Relaxed structures: F-43m ZnSe(100) on I-42m Cu2CdGeSe4(001)

2 cells of ZnSe(100) on 1 of Cu2CdGeSe4(001), with [001] along [100]; the film is strained by +1.9% and +1.9% in the plane and −2.2% along its normal. The learned potential PET-MAD placed the film on the substrate, for up to three pairs of terminations. DFT then relaxed up to 6 Å on each side of the interface, with the rest of the substrate held and the rest of the film rigid, and the same atoms of each slab alone.

The interface (4 Cd, 8 Cu, 4 Ge, 30 Se and 14 Zn atoms), relaxed in r2SCAN+rVV10:
60
Lattice="5.754 0 0 0 5.754 0 0 0 53.76" pbc="T T F"
Cu 2.879 0.012 7.41
Se 4.601 1.435 7.465
Se 1.166 4.33 7.463
Cd 2.874 2.876 8.918
Ge 5.753 5.752 8.991
Se 1.338 1.329 10.479
Se 4.413 4.424 10.479
Cu 2.877 0 11.729
Cu 0 2.877 11.729
Se 4.204 1.55 12.992
Se 1.55 4.204 12.992
Cd 0 0 14.488
Ge 2.877 2.877 14.488
Se 1.55 1.55 15.984
Se 4.204 4.204 15.984
Cu 2.877 0 17.247
Cu 0 2.877 17.247
Se 4.427 1.327 18.511
Se 1.327 4.427 18.511
Ge 0 0 20.007
Cd 2.877 2.877 20.007
Se 1.327 1.327 21.503
Se 4.427 4.427 21.503
Cu 5.752 2.875 22.755
Cu 2.875 5.752 22.765
Se 4.194 1.564 24.011
Se 1.557 4.184 24.011
Ge 2.874 2.872 25.538
Cd 5.75 5.749 25.455
Se 1.494 1.537 26.989
Se 4.254 4.206 26.989
Cu 5.75 2.87 28.339
Zn 2.872 5.748 28.438
Se 4.366 1.431 29.64
Se 1.381 4.309 29.64
Zn 2.874 2.871 30.983
Zn 5.751 5.747 31.058
Se 1.446 1.444 32.392
Se 4.303 4.296 32.392
Zn 5.753 2.871 33.768
Zn 2.876 5.749 33.765
Se 4.315 1.433 35.141
Se 1.438 4.31 35.141
Zn 2.876 2.871 36.521
Zn 5.753 5.748 36.521
Se 1.438 1.433 37.902
Se 4.315 4.31 37.902
Zn 5.753 2.871 39.283
Zn 2.876 5.748 39.283
Se 4.315 1.433 40.664
Se 1.438 4.31 40.664
Zn 2.876 2.871 42.044
Zn 5.753 5.748 42.044
Se 1.428 1.429 43.427
Se 4.319 4.318 43.425
Zn 5.75 2.874 44.823
Zn 2.872 5.748 44.822
Se 4.162 1.582 46.252
Se 1.585 4.161 46.255
Zn 5.744 5.742 46.349

The strained slab of F-43m ZnSe(100) alone (14 Se and 14 Zn atoms), relaxed in r2SCAN+rVV10:
28
Lattice="5.754 0 0 0 5.754 0 0 0 30.24" pbc="T T F"
Zn 2.876 5.75 6.674
Se 4.463 1.583 6.773
Se 1.288 4.162 6.773
Zn 2.875 2.872 8.203
Zn 5.75 5.748 8.201
Se 1.447 1.421 9.602
Se 4.305 4.318 9.604
Zn 0.002 2.871 10.972
Zn 2.878 5.749 10.99
Se 4.318 1.432 12.357
Se 1.441 4.309 12.357
Zn 2.879 2.871 13.738
Zn 0.002 5.748 13.738
Se 1.441 1.432 15.119
Se 4.318 4.309 15.119
Zn 0.002 2.871 16.499
Zn 2.879 5.748 16.499
Se 4.318 1.432 17.88
Se 1.441 4.309 17.88
Zn 2.879 2.871 19.261
Zn 0.002 5.748 19.261
Se 1.431 1.428 20.644
Se 4.322 4.317 20.642
Zn 5.752 2.873 22.039
Zn 2.875 5.748 22.039
Se 4.165 1.581 23.468
Se 1.588 4.16 23.472
Zn 5.747 5.742 23.566

The interface (4 Cd, 8 Cu, 4 Ge, 30 Se and 14 Zn atoms), relaxed in r2SCAN+rVV10:
60
Lattice="5.754 0 0 0 5.754 0 0 0 56" pbc="T T F"
Cu 2.879 0.012 7.169
Se 4.601 1.435 7.224
Se 1.166 4.33 7.222
Cd 2.874 2.876 8.677
Ge 5.753 5.752 8.75
Se 1.338 1.329 10.238
Se 4.413 4.424 10.238
Cu 2.877 0 11.488
Cu 0 2.877 11.488
Se 4.204 1.55 12.751
Se 1.55 4.204 12.751
Cd 0 0 14.247
Ge 2.877 2.877 14.247
Se 1.55 1.55 15.743
Se 4.204 4.204 15.743
Cu 2.877 0 17.006
Cu 0 2.877 17.006
Se 4.427 1.327 18.27
Se 1.327 4.427 18.27
Ge 0 0 19.766
Cd 2.877 2.877 19.766
Se 1.327 1.327 21.262
Se 4.427 4.427 21.262
Cu 0.003 2.878 22.52
Cu 2.875 5.752 22.533
Se 4.213 1.552 23.771
Se 1.527 4.214 23.787
Cd 5.746 0.007 25.333
Ge 2.874 2.882 25.256
Se 1.699 1.472 26.782
Se 4.073 4.278 26.779
Cu 5.538 2.586 27.355
Se 4.524 1.164 29.063
Zn 0.147 0.345 30.723
Zn 3.69 2.526 30.729
Se 1.885 1.422 32.014
Se 4.786 4.275 31.997
Zn 0.442 2.841 33.421
Zn 3.295 5.676 33.385
Se 4.742 1.377 34.763
Se 1.877 4.266 34.785
Zn 3.312 2.824 36.153
Zn 0.436 5.701 36.153
Se 1.874 1.385 37.533
Se 4.751 4.262 37.533
Zn 0.436 2.824 38.914
Zn 3.312 5.701 38.914
Se 4.751 1.385 40.295
Se 1.874 4.262 40.295
Zn 3.312 2.824 41.675
Zn 0.436 5.701 41.675
Se 1.874 1.385 43.056
Se 4.751 4.262 43.056
Zn 0.418 2.838 44.43
Zn 3.326 5.683 44.429
Se 4.75 1.383 45.83
Se 1.874 4.26 45.83
Zn 0.797 0.303 47.109
Zn 2.951 2.457 47.107
Se 1.862 1.394 48.819

The strained slab of F-43m ZnSe(100) alone (14 Se and 14 Zn atoms), relaxed in r2SCAN+rVV10:
28
Lattice="5.754 0 0 0 5.754 0 0 0 33.6" pbc="T T F"
Se 4.741 1.381 6.888
Zn 0.061 0.326 8.614
Zn 3.686 2.455 8.614
Se 1.872 1.389 9.893
Se 4.751 4.266 9.893
Zn 0.455 2.847 11.287
Zn 3.291 5.683 11.285
Se 4.752 1.386 12.649
Se 1.875 4.263 12.675
Zn 3.315 2.826 14.037
Zn 0.438 5.703 14.037
Se 1.877 1.387 15.417
Se 4.754 4.264 15.417
Zn 0.438 2.826 16.798
Zn 3.315 5.703 16.798
Se 4.754 1.387 18.179
Se 1.877 4.264 18.179
Zn 3.315 2.826 19.559
Zn 0.438 5.703 19.559
Se 1.877 1.387 20.94
Se 4.754 4.264 20.94
Zn 0.421 2.84 22.314
Zn 3.329 5.685 22.313
Se 4.753 1.385 23.714
Se 1.877 4.262 23.714
Zn 0.8 0.305 24.993
Zn 2.954 2.459 24.991
Se 1.865 1.396 26.703
